Relaxed structures from a DFT study of Ir on Rh's site at the 1/2⟨110⟩ edge dislocation in Rh (Fm-3m)

They can include metastable forms and reference structures, such as a clean host or a free molecule. Learned potentials proposed many of the starting structures, and made any amorphous part.

The defect in the perfect supercell (IrRh287), relaxed in PBEsol with the first 48 atoms held:
288
Lattice="21.3903 0 0 10.6951 19.6482 0 0 0 9.2623" pbc="T T T"
Rh 5.348 6.549 0
Rh 8.021 6.549 0
Rh 10.695 6.549 0
Rh 13.369 6.549 0
Rh 9.358 2.183 0.772
Rh 17.38 8.733 0.772
Rh 20.053 8.733 0.772
Rh 22.727 8.733 0.772
Rh 20.053 15.282 0.772
Rh 8.021 4.366 1.544
Rh 10.695 4.366 1.544
Rh 18.717 10.916 1.544
Rh 21.39 10.916 1.544
Rh 9.358 0 2.316
Rh 6.685 6.549 2.316
Rh 9.358 6.549 2.316
Rh 12.032 6.549 2.316
Rh 20.053 13.099 2.316
Rh 16.043 8.733 3.087
Rh 18.717 8.733 3.087
Rh 21.39 8.733 3.087
Rh 24.064 8.733 3.087
Rh 9.358 4.366 3.859
Rh 20.053 10.916 3.859
Rh 5.348 6.549 4.631
Rh 8.021 6.549 4.631
Rh 10.695 6.549 4.631
Rh 13.369 6.549 4.631
Rh 9.358 2.183 5.403
Rh 17.38 8.733 5.403
Rh 20.053 8.733 5.403
Rh 22.727 8.733 5.403
Rh 20.053 15.282 5.403
Rh 8.021 4.366 6.175
Rh 10.695 4.366 6.175
Rh 18.717 10.916 6.175
Rh 21.39 10.916 6.175
Rh 9.358 0 6.947
Rh 6.685 6.549 6.947
Rh 9.358 6.549 6.947
Rh 12.032 6.549 6.947
Rh 20.053 13.099 6.947
Rh 16.043 8.733 7.719
Rh 18.717 8.733 7.719
Rh 21.39 8.733 7.719
Rh 24.064 8.733 7.719
Rh 9.358 4.366 8.49
Rh 20.053 10.916 8.49
Rh 2.674 0 0
Rh 5.348 0 0
Rh 8.021 0 0
Rh 10.695 0 0
Rh 13.368 0 0
Rh 16.042 0.001 0
Rh 18.716 6.55 0
Rh 21.39 6.55 0
Rh 24.064 6.55 0
Rh 16.043 6.55 0
Rh 8.021 13.098 0.001
Rh 10.695 13.098 0.001
Rh 13.369 13.098 0
Rh 16.043 13.099 0
Rh 18.716 13.099 0
Rh 21.39 13.099 0
Rh 24.064 13.099 0
Rh 26.738 13.098 0
Rh 10.693 19.646 0
Rh 29.413 19.645 0
Rh 1.338 2.185 0.773
Rh 4.01 2.183 0.772
Rh 6.684 2.183 0.772
Rh 12.032 2.183 0.772
Rh 14.706 2.183 0.772
Rh 17.378 2.185 0.773
Rh 20.053 2.184 0.772
Rh 6.684 8.732 0.772
Rh 9.358 8.732 0.772
Rh 12.032 8.732 0.772
Rh 14.706 8.732 0.772
Rh 25.401 8.732 0.772
Rh 9.358 15.284 0.771
Rh 12.036 15.278 0.775
Rh 14.706 15.282 0.772
Rh 17.379 15.282 0.772
Rh 22.727 15.282 0.772
Rh 25.4 15.282 0.772
Rh 28.07 15.278 0.776
Rh 2.675 4.368 1.544
Rh 5.348 4.366 1.544
Rh 13.368 4.366 1.544
Rh 16.042 4.368 1.544
Rh 18.716 4.367 1.543
Rh 21.39 4.367 1.543
Rh 8.021 10.915 1.544
Rh 10.695 10.915 1.544
Rh 13.369 10.915 1.544
Rh 16.043 10.916 1.544
Rh 24.064 10.916 1.544
Rh 26.738 10.915 1.544
Rh 10.693 17.465 1.541
Rh 13.37 17.465 1.543
Rh 16.043 17.465 1.544
Rh 18.716 17.465 1.544
Rh 21.39 17.465 1.544
Rh 24.063 17.465 1.544
Rh 26.736 17.465 1.543
Rh 29.413 17.465 1.541
Rh 1.337 0 2.316
Rh 4.01 0 2.316
Rh 6.684 0 2.316
Rh 12.032 0 2.316
Rh 14.705 0 2.316
Rh 17.379 0 2.316
Rh 20.053 0.004 2.321
Rh 4.011 6.549 2.316
Rh 14.706 6.549 2.316
Rh 20.053 6.55 2.316
Rh 17.38 6.55 2.316
Rh 22.727 6.55 2.316
Rh 9.358 13.097 2.317
Rh 12.031 13.098 2.316
Rh 14.706 13.098 2.316
Rh 17.379 13.099 2.316
Rh 22.727 13.099 2.316
Rh 25.401 13.099 2.316
Rh 28.075 13.098 2.317
Rh 2.674 2.183 3.087
Rh 5.347 2.183 3.088
Rh 8.021 2.183 3.088
Rh 10.695 2.183 3.088
Rh 13.369 2.183 3.088
Rh 16.042 2.183 3.087
Rh 18.716 2.184 3.088
Rh 21.39 2.184 3.088
Rh 5.347 8.732 3.088
Rh 8.021 8.732 3.088
Rh 10.695 8.732 3.088
Rh 13.369 8.732 3.088
Rh 10.696 15.282 3.088
Rh 13.369 15.282 3.089
Rh 16.042 15.282 3.088
Rh 18.716 15.282 3.088
Rh 21.39 15.282 3.088
Rh 24.064 15.282 3.088
Rh 26.737 15.282 3.088
Rh 29.411 15.282 3.088
Rh 4.011 4.367 3.86
Rh 6.684 4.366 3.86
Rh 12.032 4.366 3.86
Rh 14.706 4.367 3.86
Rh 17.38 4.367 3.859
Rh 20.053 4.368 3.858
Rh 22.727 4.366 3.859
Rh 6.684 10.916 3.86
Rh 9.358 10.914 3.861
Rh 12.032 10.915 3.86
Rh 14.706 10.915 3.859
Rh 17.38 10.916 3.859
Rh 22.727 10.916 3.859
Rh 25.401 10.916 3.859
Rh 12.034 17.465 3.86
Rh 14.706 17.465 3.86
Rh 17.38 17.465 3.86
Rh 20.053 17.465 3.86
Rh 22.727 17.465 3.86
Rh 25.401 17.465 3.86
Rh 28.072 17.465 3.86
Rh 30.748 17.465 3.86
Rh 0 0 4.632
Rh 2.674 0 4.631
Rh 5.347 0 4.631
Rh 8.021 0 4.632
Rh 10.695 0 4.631
Rh 13.369 0 4.631
Rh 16.042 0 4.631
Rh 18.716 -0.001 4.631
Rh 16.043 6.55 4.631
Rh 18.716 6.55 4.631
Rh 21.39 6.55 4.631
Rh 24.064 6.55 4.631
Rh 8.021 13.098 4.632
Rh 10.695 13.098 4.632
Rh 13.369 13.098 4.632
Rh 16.042 13.099 4.632
Rh 18.716 13.099 4.632
Rh 21.39 13.099 4.632
Rh 24.064 13.099 4.632
Rh 26.737 13.098 4.632
Rh 1.336 2.184 5.403
Rh 4.011 2.183 5.403
Rh 6.684 2.183 5.403
Rh 12.032 2.183 5.403
Rh 14.705 2.183 5.403
Rh 17.38 2.184 5.403
Rh 20.053 2.185 5.402
Rh 6.684 8.732 5.403
Rh 9.358 8.732 5.403
Rh 12.032 8.732 5.403
Rh 14.706 8.733 5.403
Rh 25.401 8.733 5.403
Rh 9.358 15.278 5.399
Rh 12.032 15.282 5.404
Rh 14.706 15.282 5.404
Rh 17.379 15.282 5.403
Rh 22.727 15.282 5.404
Rh 25.401 15.282 5.404
Rh 28.074 15.281 5.404
Rh 2.674 4.367 6.175
Rh 5.347 4.366 6.175
Rh 13.369 4.366 6.175
Rh 16.043 4.367 6.175
Rh 18.716 4.367 6.175
Rh 21.39 4.367 6.175
Rh 8.021 10.915 6.176
Rh 10.695 10.915 6.176
Rh 13.37 10.914 6.175
Rh 16.043 10.916 6.175
Rh 24.064 10.916 6.175
Rh 26.737 10.914 6.175
Rh 10.693 17.465 6.178
Rh 13.37 17.465 6.177
Rh 16.043 17.465 6.176
Rh 18.716 17.465 6.175
Rh 21.39 17.465 6.175
Rh 24.063 17.465 6.175
Rh 26.736 17.465 6.177
Rh 29.413 17.465 6.178
Rh 1.341 0.003 6.944
Rh 4.011 0 6.947
Rh 6.684 0 6.947
Rh 12.032 0 6.947
Rh 14.705 0 6.947
Rh 17.375 0.003 6.944
Rh 4.011 6.55 6.947
Rh 14.706 6.55 6.947
Rh 17.38 6.55 6.947
Rh 20.053 6.55 6.947
Rh 22.727 6.55 6.947
Rh 9.358 13.098 6.947
Rh 12.033 13.097 6.947
Rh 14.705 13.099 6.947
Rh 17.379 13.099 6.947
Rh 22.727 13.099 6.947
Rh 25.401 13.099 6.947
Rh 28.073 13.097 6.947
Rh 30.748 19.646 6.949
Rh 2.674 2.184 7.719
Rh 5.347 2.183 7.719
Rh 8.021 2.183 7.719
Rh 10.695 2.183 7.719
Rh 13.368 2.183 7.719
Rh 16.043 2.184 7.719
Rh 18.716 2.183 7.719
Rh 21.39 2.183 7.719
Rh 5.347 8.732 7.719
Rh 8.021 8.732 7.719
Rh 10.695 8.732 7.719
Rh 13.369 8.732 7.719
Rh 10.693 15.285 7.72
Rh 13.369 15.281 7.719
Rh 16.043 15.282 7.719
Rh 18.716 15.282 7.719
Rh 21.39 15.282 7.719
Rh 24.064 15.282 7.719
Rh 26.737 15.281 7.719
Rh 29.413 15.285 7.72
Rh 4.011 4.367 8.491
Rh 6.684 4.366 8.491
Rh 12.032 4.366 8.491
Rh 14.706 4.366 8.491
Rh 17.38 4.367 8.491
Rh 20.053 4.367 8.49
Rh 22.727 4.367 8.491
Rh 6.684 10.915 8.491
Rh 9.358 10.915 8.491
Rh 12.032 10.915 8.491
Rh 14.706 10.916 8.491
Rh 17.38 10.916 8.491
Rh 22.727 10.916 8.491
Rh 25.401 10.916 8.491
Rh 12.028 17.465 8.491
Rh 14.707 17.465 8.491
Rh 17.381 17.465 8.491
Rh 20.053 17.465 8.491
Rh 22.725 17.465 8.491
Rh 25.399 17.465 8.491
Rh 28.077 17.465 8.491
Ir 30.748 17.465 8.491
